Relaxed surfaces of BN (Fmm2)

Miller indices refer to the conventional cell with roughly a = 2.5 Å, b = 7.0 Å, c = 4.3 Å. A slab's termination, or an adsorbate's site, needn't be the most stable one. Unless it was free, the lattice is the bulk crystal's, which may come from another functional.

A (010) slab (5 B and 5 N atoms), relaxed in r2SCAN+D4:
10
Lattice="2.5001 0 0 -1.25 2.1621 0 0 0 26.5047" pbc="T T F"
N 1.25 0.72 6.589
B 1.25 2.162 6.589
B 1.25 0.001 9.921
N 0 0.72 9.921
B 0 0.001 13.252
N 1.25 0.721 13.252
B 1.25 0.001 16.584
N 0 0.72 16.584
N 1.25 0.72 19.916
B 1.25 2.162 19.915

A (133) slab (15 B and 15 N atoms), relaxed in r2SCAN+D4 with the first 10 atoms held:
30
Lattice="4.3287 0 0 1.0799 3.8217 0 0 0 28.4188" pbc="T T F"
B 1.089 0.15 12.032
N 2.532 0.149 12.033
N 1.449 3.359 13.121
B 4.335 3.359 13.121
B 2.172 2.747 14.209
N 3.615 2.747 14.21
N 1.452 2.135 15.298
B 4.338 2.135 15.298
B 2.175 1.523 16.386
N 3.618 1.523 16.387
N 4.73 3.297 6.545
B 3.487 3.077 6.842
B 1.068 2.648 7.628
N 2.517 2.6 7.688
B 3.258 1.975 8.789
N 4.698 2.005 8.763
B 1.085 1.383 9.851
N 2.528 1.371 9.862
N 0.367 0.765 10.943
B 3.254 0.76 10.947
N 1.456 0.912 17.479
B 4.343 0.916 17.473
B 2.178 0.304 18.576
N 3.621 0.308 18.561
B 1.104 3.533 19.637
N 2.545 3.517 19.672
N 4.696 2.913 20.742
B 3.248 2.892 20.817
B 1.336 2.454 21.599
N 2.579 2.263 21.911
